Relaxed point defects in Bi2SnSe4 (R-3m)

Each is one defect in a periodic cell, named by the atoms that it adds and removes. Nearby atoms may have rearranged, and its site needn't be the most stable one. Unless it was free, the lattice is the bulk crystal's, which may come from another functional.

Nb in place of one Bi atom (Bi13NbSe28Sn7, charge +2), loosely relaxed in r2SCAN+rVV10:
49
Lattice="-10.419 3.6093 0 -2.0838 10.8278 0 0 -4.8124 -13.233" pbc="T T T"
Sn -6.257 6.022 -13.199
Se -8.314 -0.01 -11.397
Se -6.26 3.6 -11.432
Se -8.343 7.232 -11.45
Se -4.164 7.199 -11.427
Se -3.965 0.151 -11.314
Se -2.077 3.384 -11.323
Se -10.642 3.737 -11.31
Nb -2.099 1.24 -9.706
Bi -4.138 4.838 -9.552
Bi -10.433 1.221 -9.516
Bi -6.247 1.204 -9.514
Bi -8.35 4.793 -9.542
Bi -10.444 8.44 -9.505
Bi -6.266 8.434 -9.513
Se -2.081 -0.939 -8.183
Se -3.913 2.296 -8.168
Se -10.647 5.865 -8.169
Se -8.305 2.414 -7.972
Se -6.249 6.033 -7.995
Se -2.107 6.063 -7.957
Se -8.369 9.6 -7.957
Se -4.169 -0.004 -5.278
Se -6.254 3.592 -5.272
Se -2.105 3.589 -5.273
Se -8.363 7.192 -5.277
Se -4.179 7.223 -5.25
Se -10.423 10.819 -5.257
Se -10.429 3.586 -5.243
Bi -8.336 4.802 -3.754
Bi -6.239 1.202 -3.729
Bi -2.094 1.196 -3.716
Bi -4.151 4.797 -3.718
Bi -10.424 8.426 -3.74
Bi -6.255 8.429 -3.727
Bi -2.092 8.409 -3.7
Se -8.303 2.419 -1.694
Se -4.159 2.422 -1.718
Se -10.434 5.995 -1.691
Se -6.258 6.047 -1.694
Se -2.084 5.998 -1.721
Se -8.349 9.61 -1.715
Se -4.167 9.611 -1.724
Sn -6.266 3.585 -0.011
Sn -2.078 3.62 -0.021
Sn -10.424 3.665 -0.038
Sn -8.265 7.225 -0.035
Sn -4.152 7.228 -0.026
Sn -10.397 10.837 -0.003

Nb in place of one Bi atom (Bi13NbSe28Sn7, atomic moments summing to 1.7 μB), loosely relaxed in r2SCAN+rVV10:
49
Lattice="-10.419 3.6093 0 -2.0838 10.8278 0 0 -4.8124 -13.233" pbc="T T T"
Sn -6.262 -1.208 -13.23
Sn -2.104 -1.196 -13.206
Sn -4.151 2.413 -13.202
Sn -10.42 6.027 -13.206
Sn -6.263 6.008 -13.21
Se -8.323 -0.001 -11.464
Se -6.264 3.603 -11.458
Se -8.338 7.218 -11.474
Se -4.164 7.215 -11.458
Se -4.039 0.075 -11.373
Se -2.063 3.454 -11.359
Se -10.573 3.715 -11.354
Nb -2.073 1.218 -9.638
Bi -10.428 1.238 -9.523
Bi -6.232 1.19 -9.505
Bi -8.36 4.807 -9.503
Bi -4.139 4.826 -9.533
Bi -10.431 8.421 -9.506
Bi -6.251 8.428 -9.508
Se -2.066 -0.999 -8.158
Se -3.973 2.329 -8.168
Se -10.581 5.929 -8.125
Se -8.314 2.411 -7.953
Se -6.231 6.018 -7.955
Se -2.096 6.051 -7.965
Se -8.33 9.608 -7.947
Se -4.168 -0.011 -5.283
Se -10.427 3.591 -5.255
Se -6.258 3.588 -5.276
Se -2.109 3.604 -5.271
Se -8.365 7.214 -5.273
Se -4.185 7.219 -5.252
Se -10.439 10.816 -5.253
Bi -6.244 1.205 -3.726
Bi -2.087 1.189 -3.711
Bi -8.342 4.812 -3.726
Bi -4.154 4.799 -3.707
Bi -10.429 8.427 -3.718
Bi -6.264 8.432 -3.714
Bi -2.105 8.409 -3.686
Se -4.163 9.633 -1.754
Se -8.31 2.429 -1.74
Se -4.17 2.41 -1.744
Se -10.428 5.993 -1.733
Se -6.265 6.037 -1.712
Se -2.093 6.008 -1.747
Se -8.345 9.612 -1.743
Sn -10.405 3.655 -0.038
Sn -8.29 7.218 -0.023

Nb in place of one Bi atom (Bi13NbSe28Sn7, charge -2, atomic moments summing to 1.8 μB), relaxed in r2SCAN+rVV10:
49
Lattice="-10.419 3.6093 0 -2.0838 10.8278 0 0 -4.8124 -13.233" pbc="T T T"
Sn -6.256 -1.199 -13.227
Sn -2.091 -1.186 -13.191
Sn -8.312 2.396 -13.231
Sn -4.161 2.419 -13.183
Sn -10.424 6.021 -13.188
Sn -6.266 6.009 -13.208
Se -8.332 0.008 -11.492
Se -6.27 3.628 -11.475
Se -8.329 7.237 -11.482
Se -4.154 7.198 -11.468
Se -4.052 0.055 -11.409
Se -2.071 3.468 -11.378
Se -10.53 3.686 -11.387
Nb -2.059 1.217 -9.667
Bi -10.427 1.249 -9.531
Bi -6.202 1.224 -9.499
Bi -8.356 4.849 -9.48
Bi -4.125 4.792 -9.515
Bi -10.408 8.415 -9.502
Bi -6.195 8.437 -9.497
Se -2.057 -1.007 -8.156
Se -3.978 2.307 -8.162
Se -10.573 5.951 -8.14
Se -8.308 2.432 -7.981
Se -6.224 6.031 -7.966
Se -2.083 6.034 -7.987
Se -8.314 9.624 -7.981
Se -4.175 -0.013 -5.272
Se -6.272 3.582 -5.256
Se -10.431 3.585 -5.226
Se -2.12 3.608 -5.243
Se -8.37 7.212 -5.244
Se -4.192 7.213 -5.233
Se -10.446 10.802 -5.236
Bi -6.255 1.199 -3.71
Bi -2.104 1.185 -3.705
Bi -8.349 4.808 -3.712
Bi -4.178 4.791 -3.696
Bi -10.44 8.428 -3.694
Bi -6.272 8.427 -3.719
Bi -2.121 8.403 -3.678
Se -4.183 2.424 -1.768
Se -8.358 9.618 -1.755
Se -4.183 9.637 -1.766
Se -8.313 2.409 -1.746
Se -10.422 5.973 -1.75
Se -6.277 6.05 -1.731
Se -2.1 6.003 -1.744
Sn -10.404 3.638 -0.024

Nb in place of one Bi atom (Bi13NbSe28Sn7, charge +1, atomic moments summing to 0.9 μB), loosely relaxed in r2SCAN+rVV10:
49
Lattice="-10.419 3.6093 0 -2.0838 10.8278 0 0 -4.8124 -13.233" pbc="T T T"
Sn -4.153 2.416 -13.225
Sn -10.415 6.035 -13.219
Sn -6.259 6.018 -13.206
Se -8.347 7.221 -11.467
Se -8.309 0.005 -11.437
Se -6.261 3.603 -11.437
Se -4.167 7.211 -11.447
Se -4.007 0.105 -11.341
Se -2.063 3.431 -11.342
Se -10.612 3.717 -11.321
Nb -2.089 1.215 -9.683
Bi -10.426 1.22 -9.512
Bi -6.228 1.185 -9.519
Bi -8.369 4.807 -9.524
Bi -4.14 4.838 -9.55
Bi -10.44 8.415 -9.506
Bi -6.263 8.43 -9.503
Se -2.068 -0.971 -8.176
Se -3.924 2.316 -8.169
Se -10.63 5.894 -8.124
Se -8.307 2.408 -7.976
Se -6.241 6.014 -7.97
Se -2.099 6.044 -7.955
Se -8.345 9.601 -7.949
Se -4.169 -0.004 -5.276
Se -6.259 3.588 -5.275
Se -2.103 3.601 -5.265
Se -8.36 7.205 -5.275
Se -4.18 7.229 -5.253
Se -10.428 10.82 -5.254
Se -10.429 3.586 -5.249
Bi -6.242 1.202 -3.724
Bi -2.091 1.19 -3.708
Bi -8.335 4.807 -3.746
Bi -4.151 4.805 -3.717
Bi -10.424 8.43 -3.726
Bi -6.263 8.432 -3.717
Bi -2.099 8.412 -3.696
Se -8.311 2.43 -1.712
Se -4.163 2.42 -1.736
Se -10.432 6.005 -1.703
Se -6.265 6.038 -1.705
Se -2.093 5.992 -1.74
Se -8.341 9.618 -1.736
Se -4.161 9.628 -1.744
Sn -6.272 3.594 -0.01
Sn -2.095 3.619 -0.003
Sn -10.421 3.662 -0.034
Sn -8.275 7.225 -0.032

Nb in place of one Bi atom (Bi13NbSe28Sn7, charge +2), relaxed in HSE06:
49
Lattice="-10.419 3.6093 0 -2.0838 10.8278 0 0 -4.8124 -13.233" pbc="T T T"
Sn -6.258 6.023 -13.197
Se -8.34 7.236 -11.45
Se -8.314 -0.012 -11.392
Se -6.265 3.606 -11.432
Se -4.163 7.193 -11.426
Se -3.957 0.155 -11.307
Se -2.078 3.372 -11.313
Se -10.649 3.743 -11.301
Nb -2.1 1.242 -9.757
Bi -8.36 4.792 -9.556
Bi -4.136 4.837 -9.566
Bi -10.441 1.227 -9.532
Bi -6.241 1.205 -9.535
Bi -10.446 8.436 -9.521
Bi -6.261 8.443 -9.528
Se -2.08 -0.917 -8.24
Se -3.887 2.282 -8.231
Se -10.67 5.852 -8.23
Se -6.251 6.036 -8.051
Se -8.304 2.41 -8.025
Se -2.106 6.066 -8.007
Se -8.372 9.603 -8.009
Se -4.172 -0.006 -5.223
Se -10.424 3.582 -5.187
Se -6.264 3.594 -5.216
Se -2.107 3.593 -5.218
Se -8.359 7.195 -5.218
Se -4.174 7.219 -5.195
Se -10.422 10.812 -5.209
Bi -6.238 1.202 -3.709
Bi -2.094 1.194 -3.698
Bi -8.338 4.805 -3.731
Bi -4.149 4.791 -3.7
Bi -10.423 8.43 -3.717
Bi -6.251 8.428 -3.704
Bi -2.094 8.404 -3.683
Se -8.297 2.416 -1.689
Se -4.154 2.425 -1.723
Se -10.436 5.988 -1.686
Se -2.086 5.997 -1.723
Se -6.261 6.054 -1.691
Se -8.351 9.612 -1.716
Se -4.168 9.609 -1.727
Sn -6.273 3.582 -0.016
Sn -2.078 3.621 -0.024
Sn -10.422 3.669 -0.044
Sn -8.258 7.225 -0.042
Sn -4.154 7.229 -0.027
Sn -10.393 10.836 -0.001

Nb in place of one Bi atom (Bi13NbSe28Sn7, charge +1, atomic moments summing to 0.9 μB), loosely relaxed in HSE06:
49
Lattice="-10.419 3.6093 0 -2.0838 10.8278 0 0 -4.8124 -13.233" pbc="T T T"
Sn -4.158 2.414 -13.218
Sn -10.413 6.035 -13.211
Sn -6.261 6.021 -13.205
Se -8.346 7.223 -11.459
Se -8.308 0.001 -11.43
Se -6.264 3.61 -11.439
Se -4.164 7.206 -11.446
Se -3.996 0.108 -11.329
Se -2.066 3.422 -11.336
Se -10.623 3.728 -11.306
Nb -2.089 1.218 -9.732
Bi -4.138 4.831 -9.56
Bi -10.43 1.229 -9.526
Bi -6.224 1.192 -9.536
Bi -8.373 4.805 -9.531
Bi -10.446 8.405 -9.518
Bi -6.254 8.436 -9.517
Se -2.08 -0.952 -8.245
Se -3.899 2.296 -8.238
Se -10.638 5.889 -8.201
Se -8.309 2.404 -8.028
Se -6.24 6.021 -8.032
Se -2.093 6.05 -8.011
Se -8.34 9.606 -8.007
Se -4.177 -0.005 -5.216
Se -10.421 3.585 -5.187
Se -6.27 3.594 -5.217
Se -2.106 3.605 -5.209
Se -8.354 7.21 -5.213
Se -4.181 7.215 -5.196
Se -10.428 10.814 -5.206
Bi -6.243 1.204 -3.708
Bi -2.091 1.189 -3.695
Bi -8.334 4.811 -3.726
Bi -4.151 4.798 -3.7
Bi -10.425 8.431 -3.707
Bi -6.257 8.431 -3.701
Bi -2.102 8.408 -3.686
Se -8.304 2.428 -1.711
Se -4.157 2.425 -1.741
Se -10.434 5.995 -1.705
Se -6.272 6.043 -1.704
Se -2.095 5.994 -1.741
Se -8.341 9.617 -1.739
Se -4.164 9.627 -1.747
Sn -6.27 3.596 -0.009
Sn -2.093 3.62 0
Sn -10.419 3.66 -0.035
Sn -8.276 7.219 -0.031

Nb in place of one Bi atom (Bi13NbSe28Sn7, atomic moments summing to 1.7 μB), relaxed in HSE06:
49
Lattice="-10.419 3.6093 0 -2.0838 10.8278 0 0 -4.8124 -13.233" pbc="T T T"
Sn -6.268 -1.209 -13.227
Sn -2.102 -1.196 -13.2
Sn -4.158 2.412 -13.196
Sn -10.415 6.026 -13.192
Sn -6.261 6.012 -13.207
Se -8.327 0 -11.482
Se -6.257 3.606 -11.47
Se -8.339 7.215 -11.479
Se -4.165 7.219 -11.465
Se -4.037 0.079 -11.377
Se -2.067 3.451 -11.358
Se -10.578 3.714 -11.351
Nb -2.082 1.216 -9.716
Bi -10.437 1.242 -9.535
Bi -6.223 1.199 -9.528
Bi -8.371 4.819 -9.51
Bi -4.144 4.809 -9.54
Bi -10.436 8.403 -9.524
Bi -6.231 8.443 -9.515
Se -2.074 -0.994 -8.202
Se -3.973 2.314 -8.217
Se -10.583 5.93 -8.179
Se -8.318 2.411 -8.005
Se -6.231 6.027 -8.005
Se -2.091 6.039 -8.014
Se -8.323 9.618 -8.002
Se -4.179 -0.01 -5.227
Se -10.424 3.59 -5.196
Se -6.268 3.591 -5.216
Se -2.107 3.605 -5.212
Se -8.359 7.219 -5.212
Se -4.183 7.209 -5.201
Se -10.434 10.814 -5.209
Bi -6.245 1.206 -3.697
Bi -2.09 1.185 -3.687
Bi -8.343 4.814 -3.703
Bi -4.15 4.794 -3.687
Bi -10.427 8.437 -3.692
Bi -6.259 8.431 -3.693
Bi -2.105 8.403 -3.67
Se -4.165 2.416 -1.754
Se -2.092 6.01 -1.752
Se -4.166 9.631 -1.765
Se -8.309 2.43 -1.736
Se -10.427 5.984 -1.736
Se -6.272 6.039 -1.713
Se -8.34 9.617 -1.749
Sn -10.403 3.656 -0.036
Sn -8.286 7.211 -0.023

Nb in place of one Bi atom (Bi13NbSe28Sn7, charge -2, atomic moments summing to 1.8 μB), relaxed in HSE06:
49
Lattice="-10.419 3.6093 0 -2.0838 10.8278 0 0 -4.8124 -13.233" pbc="T T T"
Sn -2.092 -1.183 -13.188
Sn -4.158 2.419 -13.186
Sn -10.424 6.018 -13.185
Sn -6.26 6.008 -13.204
Se -8.332 0.008 -11.522
Se -6.257 3.621 -11.491
Se -8.335 7.231 -11.5
Se -4.153 7.208 -11.476
Se -4.056 0.057 -11.425
Se -2.072 3.473 -11.393
Se -10.53 3.685 -11.399
Nb -2.065 1.218 -9.725
Bi -10.419 1.252 -9.555
Bi -6.198 1.224 -9.531
Bi -4.125 4.786 -9.538
Bi -8.357 4.853 -9.513
Bi -10.406 8.413 -9.54
Bi -6.192 8.446 -9.528
Se -2.056 -1.025 -8.198
Se -4 2.317 -8.193
Se -10.545 5.97 -8.179
Se -8.305 2.437 -8.026
Se -6.222 6.04 -8.012
Se -2.081 6.028 -8.036
Se -8.309 9.631 -8.029
Se -4.181 -0.011 -5.21
Se -10.438 3.582 -5.173
Se -6.275 3.579 -5.194
Se -2.119 3.607 -5.188
Se -8.369 7.214 -5.183
Se -4.194 7.202 -5.174
Se -10.442 10.798 -5.185
Bi -6.26 1.197 -3.671
Bi -2.111 1.182 -3.668
Bi -8.357 4.804 -3.68
Bi -4.173 4.783 -3.662
Bi -10.443 8.434 -3.662
Bi -6.278 8.426 -3.682
Bi -2.122 8.398 -3.652
Se -4.182 2.414 -1.764
Se -8.354 9.621 -1.751
Se -4.181 9.638 -1.768
Se -8.318 2.412 -1.741
Se -10.42 5.973 -1.743
Se -6.279 6.05 -1.729
Se -2.099 6.001 -1.743
Sn -10.405 3.646 -0.029
Sn -6.266 3.61 0
Sn -8.305 7.206 -0.003
